Relaxed crystal structures

NiTh2N3 (Immm), relaxed in r2SCAN:
{"group": "Immm", "cell": {"a": 3.854, "b": 3.522, "c": 12.588}, "sites": [["Th", "4i", 0, 0, 0.3582], ["Ni", "2a", 0, 0, 0], ["N", "4i", 0, 0, 0.1655], ["N", "2b", 0.5, 0, 0]]}

ThCrAsN (P4/nmm), relaxed in r2SCAN:
{"group": "P4/nmm", "origin": 2, "cell": {"a": 4.087, "c": 8.93}, "sites": [["Th", "2c", 0.25, 0.25, 0.3713], ["Cr", "2a", 0.75, 0.25, 0], ["As", "2c", 0.25, 0.25, 0.8345], ["N", "2b", 0.75, 0.25, 0.5]]}

LaCrThN4 (I4mm), relaxed in r2SCAN:
{"group": "I4mm", "cell": {"a": 3.789, "c": 12.743}, "sites": [["Th", "2a", 0, 0, 0.378], ["La", "2a", 0, 0, 0.6654], ["Cr", "2a", 0, 0, 0.0197], ["N", "2a", 0, 0, 0.1944], ["N", "2a", 0, 0, 0.8563], ["N", "4b", 0, 0.5, 0.0164]]}

CrThN3 (P4mm), relaxed in r2SCAN:
{"group": "P4mm", "cell": {"a": 3.839, "c": 4.208}, "sites": [["Th", "1a", 0, 0, 0], ["Cr", "1b", 0.5, 0.5, 0.5546], ["N", "1b", 0.5, 0.5, 0.1696], ["N", "2c", 0.5, 0, 0.674]]}

ThFeSbN (P4/nmm), relaxed in r2SCAN:
{"group": "P4/nmm", "origin": 2, "cell": {"a": 4.146, "c": 9.477}, "sites": [["Th", "2c", 0.25, 0.25, 0.3815], ["Fe", "2a", 0.75, 0.25, 0], ["Sb", "2c", 0.25, 0.25, 0.8295], ["N", "2b", 0.75, 0.25, 0.5]]}
